Relaxed structures from a DFT study of these cases:
- Cu in place of one Al atom in the top plane of the Al-terminated Al3Ta(110) surface
- Cu in place of one Al atom 1.1 Å below the Al-terminated Al3Ta(110) surface
- Cu in place of one Al atom 4.0 Å below the Al-terminated Al3Ta(110) surface
- Cu in place of one Al atom 5.3 Å below the Al-terminated Al3Ta(110) surface

They can include metastable forms, forms that only their symmetry keeps from distorting, and reference structures, such as a clean host or a free molecule. Many lattices were held, and may come from another functional. Learned potentials proposed many of the starting structures, and made any amorphous part.

A slab (41 Al, 1 Cu and 12 Ta atoms), relaxed in rev-vdW-DF2 with the first 18 atoms held:
54
Lattice="8.5481 0 0 -4.2741 8.1571 0 0 0 24.4" pbc="T T F"
Al 2.137 1.359 5.5
Al 6.411 1.359 5.5
Al -2.137 4.079 5.5
Al 2.137 4.079 5.5
Al -2.137 6.798 5.5
Al 2.137 6.798 5.5
Ta 0 0 6.859
Al 4.274 0 6.859
Al 0 2.719 6.859
Ta 4.274 2.719 6.859
Ta 0 5.438 6.859
Al 4.274 5.438 6.859
Al 2.137 1.359 8.219
Al 6.411 1.359 8.219
Al -2.137 4.079 8.219
Al 2.137 4.079 8.219
Al -2.137 6.798 8.219
Al 2.137 6.798 8.219
Al 0.002 0 9.585
Ta 4.274 0 9.608
Ta 0 2.72 9.603
Al 4.279 2.719 9.591
Al -0.003 5.438 9.592
Ta 4.274 5.437 9.603
Al 2.137 1.36 10.945
Al 6.412 1.36 10.948
Al 2.137 4.079 10.942
Al -2.138 6.797 10.948
Al 2.137 6.798 10.944
Al -2.137 4.079 10.96
Ta 0 0 12.289
Al 4.275 0 12.328
Al 0.005 2.719 12.317
Ta 4.279 2.721 12.307
Ta -0.006 5.436 12.307
Al 4.27 5.439 12.317
Al 2.147 1.361 13.64
Al 6.419 1.352 13.648
Al 2.136 4.079 13.637
Al -2.145 6.806 13.648
Al 2.127 6.796 13.64
Al -2.138 4.079 13.687
Ta 4.274 0 15.039
Ta 0.04 2.688 15.012
Ta 4.233 5.469 15.012
Al 0 0 15.205
Al 4.334 2.749 15.26
Al -0.062 5.408 15.26
Cu -2.137 4.078 16.141
Al 2.15 1.328 16.268
Al 6.466 1.462 16.298
Al 2.137 4.078 16.273
Al -2.192 6.694 16.298
Al 2.124 6.83 16.268

A slab (41 Al, 1 Cu and 12 Ta atoms), relaxed in rev-vdW-DF2 with the first 18 atoms held:
54
Lattice="8.5481 0 0 -4.2741 8.1571 0 0 0 24.4" pbc="T T F"
Al 2.137 1.359 5.5
Al 6.411 1.359 5.5
Al -2.137 4.079 5.5
Al 2.137 4.079 5.5
Al -2.137 6.798 5.5
Al 2.137 6.798 5.5
Ta 0 0 6.859
Al 4.274 0 6.859
Al 0 2.719 6.859
Ta 4.274 2.719 6.859
Ta 0 5.438 6.859
Al 4.274 5.438 6.859
Al 2.137 1.359 8.219
Al 6.411 1.359 8.219
Al -2.137 4.079 8.219
Al 2.137 4.079 8.219
Al -2.137 6.798 8.219
Al 2.137 6.798 8.219
Al 0.002 0.001 9.586
Ta 4.274 0 9.609
Ta 0 2.72 9.607
Al 4.276 2.719 9.588
Al 0.002 5.439 9.588
Ta 4.274 5.438 9.607
Al 2.138 1.36 10.947
Al 6.41 1.36 10.947
Al -2.137 4.079 10.946
Al 2.137 4.079 10.946
Al -2.136 6.798 10.947
Al 2.136 6.798 10.947
Ta -0.001 0.001 12.284
Al 4.277 0.001 12.334
Al 0.001 2.714 12.323
Ta 4.273 2.721 12.306
Ta -0.001 5.436 12.306
Al 4.275 5.444 12.323
Al 2.107 1.352 13.648
Al 6.441 1.353 13.649
Al -2.138 4.079 13.641
Al 2.137 4.079 13.641
Al -2.167 6.806 13.648
Al 2.166 6.805 13.649
Ta 4.273 0.001 15.046
Ta -0.001 2.772 15.03
Ta 4.273 5.386 15.03
Al 4.272 2.689 15.233
Al -0.002 5.469 15.233
Cu 8.546 0 15.283
Al 2.037 1.333 16.258
Al 6.507 1.334 16.259
Al 2.136 4.079 16.269
Al 6.409 4.079 16.269
Al -2.236 6.825 16.258
Al 2.233 6.825 16.258

A slab (41 Al, 1 Cu and 12 Ta atoms), relaxed in rev-vdW-DF2 with the first 18 atoms held:
54
Lattice="8.5481 0 0 -4.2741 8.1571 0 0 0 24.4" pbc="T T F"
Al 2.137 1.359 5.5
Al 6.411 1.359 5.5
Al -2.137 4.079 5.5
Al 2.137 4.079 5.5
Al -2.137 6.798 5.5
Al 2.137 6.798 5.5
Ta 0 0 6.859
Al 4.274 0 6.859
Al 0 2.719 6.859
Ta 4.274 2.719 6.859
Ta 0 5.438 6.859
Al 4.274 5.438 6.859
Al 2.137 1.359 8.219
Al 6.411 1.359 8.219
Al -2.137 4.079 8.219
Al 2.137 4.079 8.219
Al -2.137 6.798 8.219
Al 2.137 6.798 8.219
Ta 4.274 0.002 9.6
Ta 0 2.717 9.6
Al 4.275 2.726 9.592
Al 0.001 5.439 9.597
Ta 4.274 5.438 9.584
Al 4.275 8.151 9.592
Al 2.137 1.359 10.937
Al 6.411 1.36 10.938
Al 2.182 4.095 10.953
Al 6.367 4.095 10.953
Al -2.181 6.782 10.952
Al 2.181 6.781 10.952
Ta 0 0.027 12.295
Al 0.002 2.737 12.309
Ta 4.274 2.692 12.295
Ta 0 5.438 12.3
Al 0.002 8.14 12.309
Cu 4.284 5.438 12.357
Al 2.137 1.359 13.629
Al 6.411 1.36 13.629
Al 2.188 4.092 13.611
Al 6.361 4.092 13.611
Al -2.187 6.784 13.611
Al 2.187 6.783 13.61
Ta 4.273 0.003 15.026
Ta -0.001 2.715 15.026
Ta 4.273 5.438 15.065
Al 4.273 2.722 15.18
Al -0.001 5.437 15.168
Al 4.273 8.153 15.179
Al 2.137 1.359 16.267
Al 6.411 1.359 16.268
Al -2.136 4.076 16.26
Al 2.134 4.075 16.26
Al -2.136 6.799 16.26
Al 2.134 6.799 16.26

A slab (41 Al, 1 Cu and 12 Ta atoms), relaxed in rev-vdW-DF2 with the first 18 atoms held:
54
Lattice="8.5481 0 0 -4.2741 8.1571 0 0 0 24.4" pbc="T T F"
Al 2.137 1.359 5.5
Al 6.411 1.359 5.5
Al -2.137 4.079 5.5
Al 2.137 4.079 5.5
Al -2.137 6.798 5.5
Al 2.137 6.798 5.5
Ta 0 0 6.859
Al 4.274 0 6.859
Al 0 2.719 6.859
Ta 4.274 2.719 6.859
Ta 0 5.438 6.859
Al 4.274 5.438 6.859
Al 2.137 1.359 8.219
Al 6.411 1.359 8.219
Al -2.137 4.079 8.219
Al 2.137 4.079 8.219
Al -2.137 6.798 8.219
Al 2.137 6.798 8.219
Al 0.001 0 9.584
Ta 4.274 0 9.596
Ta -0.023 2.698 9.575
Al 4.179 2.751 9.606
Al 0.096 5.406 9.606
Ta 4.297 5.459 9.576
Al 6.408 1.349 10.923
Al 2.136 1.427 10.931
Al -2.137 4.079 10.92
Cu 2.137 4.079 10.902
Al 2.138 6.731 10.931
Al -2.134 6.808 10.923
Ta 0 0 12.291
Al 4.274 0 12.298
Al 0.075 2.748 12.265
Ta 4.3 2.699 12.308
Al 4.199 5.41 12.265
Ta -0.026 5.459 12.308
Al 2.137 4.079 13.524
Al 2.143 1.358 13.619
Al 6.43 1.363 13.608
Al -2.137 4.079 13.603
Al -2.156 6.795 13.608
Al 2.131 6.799 13.619
Ta 4.274 0 15.014
Ta 0.005 2.719 14.997
Ta 4.268 5.438 14.997
Al 0 0 15.182
Al 4.28 2.718 15.185
Al -0.007 5.439 15.186
Al 2.137 4.078 16.2
Al 2.134 1.359 16.256
Al 6.415 1.362 16.253
Al -2.138 4.079 16.251
Al -2.142 6.795 16.253
Al 2.14 6.798 16.256
